Relaxed crystal structures

CrIr2Ag (P63/mmc), relaxed in r2SCAN:
{"group": "P6_3/mmc", "cell": {"a": 2.73, "c": 17.964}, "sites": [["Cr", "2c", "1/3", "2/3", 0.25], ["Ir", "4f", "1/3", "2/3", 0.6378], ["Ag", "2a", 0, 0, 0]]}

CrIr2Ag (P4/mmm), relaxed in r2SCAN:
{"group": "P4/mmm", "cell": {"a": 3.894, "c": 3.886}, "sites": [["Cr", "1a", 0, 0, 0], ["Ag", "1c", 0.5, 0.5, 0], ["Ir", "2e", 0, 0.5, 0.5]]}

CrIr2Ag (P4/mmm), relaxed in r2SCAN:
{"group": "P4/mmm", "cell": {"a": 3.846, "c": 70.761}, "sites": [["Cr", "1a", 0, 0, 0], ["Cr", "1c", 0.5, 0.5, 0], ["Ir", "4i", 0, 0.5, 0.026], ["Cr", "2g", 0, 0, 0.0521], ["Cr", "2h", 0.5, 0.5, 0.0522], ["Ir", "4i", 0, 0.5, 0.0782], ["Cr", "2g", 0, 0, 0.1046], ["Cr", "2h", 0.5, 0.5, 0.104], ["Ir", "4i", 0, 0.5, 0.1307], ["Cr", "2g", 0, 0, 0.1574], ["Ir", "2h", 0.5, 0.5, 0.1573], ["Ir", "4i", 0, 0.5, 0.184], ["Cr", "2g", 0, 0, 0.2106], ["Ir", "2h", 0.5, 0.5, 0.2107], ["Ir", "4i", 0, 0.5, 0.2374], ["Cr", "2g", 0, 0, 0.264], ["Ir", "2h", 0.5, 0.5, 0.264], ["Ir", "4i", 0, 0.5, 0.2906], ["Cr", "2g", 0, 0, 0.3178], ["Ir", "2h", 0.5, 0.5, 0.3175], ["Ir", "4i", 0, 0.5, 0.3429], ["Ag", "2g", 0, 0, 0.3736], ["Ag", "2h", 0.5, 0.5, 0.3736], ["Ag", "4i", 0, 0.5, 0.4051], ["Ag", "2g", 0, 0, 0.4367], ["Ag", "2h", 0.5, 0.5, 0.4368], ["Ag", "4i", 0, 0.5, 0.4684], ["Ag", "1b", 0, 0, 0.5], ["Ag", "1d", 0.5, 0.5, 0.5]]}

CrIr2Ag (C2/m), relaxed in r2SCAN:
{"group": "C2/m", "cell": {"a": 4.735, "b": 8.23, "c": 53.515, "beta": 90}, "sites": [["Cr", "4i", 0.1706, 0, 0.0199], ["Ir", "8j", 0.167, 0.3347, 0.0199], ["Cr", "4i", 0.8296, 0, 0.0598], ["Ir", "8j", 0.8332, 0.3348, 0.0598], ["Cr", "4i", 0.1709, 0, 0.0996], ["Ir", "8j", 0.1671, 0.3347, 0.0996], ["Cr", "4i", 0.8297, 0, 0.1395], ["Ir", "8j", 0.8333, 0.3348, 0.1395], ["Cr", "4i", 0.1715, 0, 0.1793], ["Ir", "8j", 0.1677, 0.3347, 0.1793], ["Cr", "4i", 0.8299, 0, 0.2193], ["Ir", "8j", 0.8339, 0.3348, 0.2192], ["Cr", "4i", 0.173, 0, 0.2592], ["Ir", "8j", 0.1672, 0.3342, 0.259], ["Cr", "4i", 0.8299, 0, 0.2991], ["Ir", "8j", 0.8341, 0.3343, 0.2992], ["Cr", "4i", 0.17, 0, 0.3379], ["Ir", "8j", 0.1704, 0.3344, 0.3384], ["Ag", "4i", 0.8362, 0, 0.3835], ["Ag", "8j", 0.8367, 0.3331, 0.3838], ["Ag", "4i", 0.5014, 0, 0.4301], ["Ag", "8j", 0.5019, 0.3337, 0.4301], ["Ag", "4i", 0.167, 0, 0.4768], ["Ag", "8j", 0.167, 0.3333, 0.4766]]}

CrIr2 (Cmcm), relaxed in r2SCAN:
{"group": "Cmcm", "cell": {"a": 8.149, "b": 4.689, "c": 4.288}, "sites": [["Cr", "4c", 0, 0.1703, 0.25], ["Ir", "8g", 0.3344, 0.1666, 0.25]]}

CrIr2Ag (P4/mmm), relaxed in r2SCAN:
{"group": "P4/mmm", "cell": {"a": 3.84, "c": 71.219}, "sites": [["Ir", "2f", 0, 0.5, 0], ["Cr", "2g", 0, 0, 0.0266], ["Ir", "2h", 0.5, 0.5, 0.0265], ["Ir", "4i", 0, 0.5, 0.0531], ["Cr", "2g", 0, 0, 0.0796], ["Ir", "2h", 0.5, 0.5, 0.0797], ["Ir", "4i", 0, 0.5, 0.1062], ["Cr", "2g", 0, 0, 0.1327], ["Ir", "2h", 0.5, 0.5, 0.1327], ["Ir", "4i", 0, 0.5, 0.1593], ["Cr", "2g", 0, 0, 0.1858], ["Ir", "2h", 0.5, 0.5, 0.1858], ["Ir", "4i", 0, 0.5, 0.2124], ["Cr", "2g", 0, 0, 0.2388], ["Ir", "2h", 0.5, 0.5, 0.239], ["Ir", "4i", 0, 0.5, 0.2653], ["Cr", "2g", 0, 0, 0.2914], ["Cr", "2h", 0.5, 0.5, 0.2921], ["Ir", "4i", 0, 0.5, 0.3175], ["Cr", "2g", 0, 0, 0.3436], ["Cr", "2h", 0.5, 0.5, 0.3435], ["Ag", "4i", 0, 0.5, 0.3737], ["Ag", "2g", 0, 0, 0.4054], ["Ag", "2h", 0.5, 0.5, 0.4054], ["Ag", "4i", 0, 0.5, 0.437], ["Ag", "2g", 0, 0, 0.4684], ["Ag", "2h", 0.5, 0.5, 0.4684], ["Ag", "2e", 0, 0.5, 0.5]]}

CrIr2 (I4/mmm), relaxed in r2SCAN:
{"group": "I4/mmm", "cell": {"a": 2.692, "c": 11.412}, "sites": [["Cr", "2a", 0, 0, 0], ["Ir", "4e", 0, 0, 0.3357]]}

CrIr2Ag (Pmma), relaxed in r2SCAN:
{"group": "Pmma", "cell": {"a": 3.844, "b": 3.821, "c": 79.328}, "sites": [["Cr", "2e", 0.25, 0, 0.0119], ["Ir", "2f", 0.25, 0.5, 0.9881], ["Cr", "2e", 0.25, 0, 0.9643], ["Ir", "2f", 0.25, 0.5, 0.0355], ["Cr", "2e", 0.25, 0, 0.0595], ["Ir", "2f", 0.25, 0.5, 0.9407], ["Cr", "2e", 0.25, 0, 0.9172], ["Ir", "2f", 0.25, 0.5, 0.0832], ["Cr", "2e", 0.25, 0, 0.1076], ["Ir", "2f", 0.25, 0.5, 0.8931], ["Ir", "2e", 0.25, 0, 0.8692], ["Ir", "2f", 0.25, 0.5, 0.1309], ["Cr", "2e", 0.25, 0, 0.1548], ["Ir", "2f", 0.25, 0.5, 0.8452], ["Ir", "2e", 0.25, 0, 0.8213], ["Ir", "2f", 0.25, 0.5, 0.1787], ["Cr", "2e", 0.25, 0, 0.2025], ["Ir", "2f", 0.25, 0.5, 0.7974], ["Ir", "2e", 0.25, 0, 0.7736], ["Ir", "2f", 0.25, 0.5, 0.2264], ["Cr", "2e", 0.25, 0, 0.2503], ["Ir", "2f", 0.25, 0.5, 0.7497], ["Ir", "2e", 0.25, 0, 0.7259], ["Ir", "2f", 0.25, 0.5, 0.2741], ["Cr", "2e", 0.25, 0, 0.2978], ["Ir", "2f", 0.25, 0.5, 0.7019], ["Ir", "2e", 0.25, 0, 0.6778], ["Ir", "2f", 0.25, 0.5, 0.3221], ["Cr", "2e", 0.25, 0, 0.3446], ["Ir", "2f", 0.25, 0.5, 0.6543], ["Ag", "2e", 0.25, 0, 0.6275], ["Ag", "2f", 0.25, 0.5, 0.3724], ["Ag", "2e", 0.25, 0, 0.401], ["Ag", "2f", 0.25, 0.5, 0.5995], ["Ag", "2e", 0.25, 0, 0.5709], ["Ag", "2f", 0.25, 0.5, 0.4291], ["Ag", "2e", 0.25, 0, 0.4575], ["Ag", "2f", 0.25, 0.5, 0.5426], ["Ag", "2e", 0.25, 0, 0.5142], ["Ag", "2f", 0.25, 0.5, 0.4859]]}

CrIr2 (P4/mmm), no spin, relaxed in r2SCAN:
{"group": "P4/mmm", "cell": {"a": 3.774, "c": 11.215}, "sites": [["Cr", "1a", 0, 0, 0], ["Cr", "1c", 0.5, 0.5, 0], ["Ir", "4i", 0, 0.5, 0.1607], ["Cr", "2g", 0, 0, 0.3307], ["Ir", "2h", 0.5, 0.5, 0.3319], ["Ir", "2e", 0, 0.5, 0.5]]}

CrIr2Ag (C2/m), relaxed in r2SCAN:
{"group": "C2/m", "cell": {"a": 9.433, "b": 5.473, "c": 35.924, "beta": 89.96}, "sites": [["Cr", "4i", 0.1643, 0, 0.2678], ["Cr", "4i", 0.1663, 0, 0.7911], ["Cr", "4i", 0.1652, 0, 0.0296], ["Cr", "4i", 0.1642, 0, 0.15], ["Cr", "4i", 0.1683, 0, 0.9101], ["Cr", "4i", 0.3305, 0, 0.3277], ["Cr", "4i", 0.3359, 0, 0.0899], ["Cr", "4i", 0.3358, 0, 0.7285], ["Ir", "4i", 0.1706, 0, 0.6716], ["Ir", "4i", 0.333, 0, 0.8504], ["Ir", "4i", 0.3324, 0, 0.9701], ["Ir", "4i", 0.3315, 0, 0.21], ["Ir", "8j", 0.0849, 0.2493, 0.8509], ["Ir", "8j", 0.0845, 0.2488, 0.9695], ["Ir", "8j", 0.0862, 0.2491, 0.0898], ["Ir", "8j", 0.0836, 0.2518, 0.2105], ["Ir", "8j", 0.0837, 0.2479, 0.3278], ["Ir", "8j", 0.0882, 0.2485, 0.7306], ["Ag", "4i", -0.0011, 0, 0.3958], ["Ag", "4i", 0.1663, 0, 0.4647], ["Ag", "4i", 0.3336, 0, 0.5343], ["Ag", "4i", 0.5007, 0, 0.6042], ["Ag", "8j", 0.0835, 0.2499, 0.5352], ["Ag", "8j", 0.2509, 0.2504, 0.6044]]}

CrIr2 (Cmcm), relaxed in r2SCAN:
{"group": "Cmcm", "cell": {"a": 5.418, "b": 9.339, "c": 12.969}, "sites": [["Cr", "8f", 0, 0.165, 0.0827], ["Cr", "4c", 0, 0.3364, 0.25], ["Cr", "4c", 0, 0.8328, 0.25], ["Ir", "8f", 0, 0.3324, 0.9168], ["Ir", "16h", 0.2491, 0.0843, 0.9148], ["Ir", "8g", 0.249, 0.0866, 0.25]]}
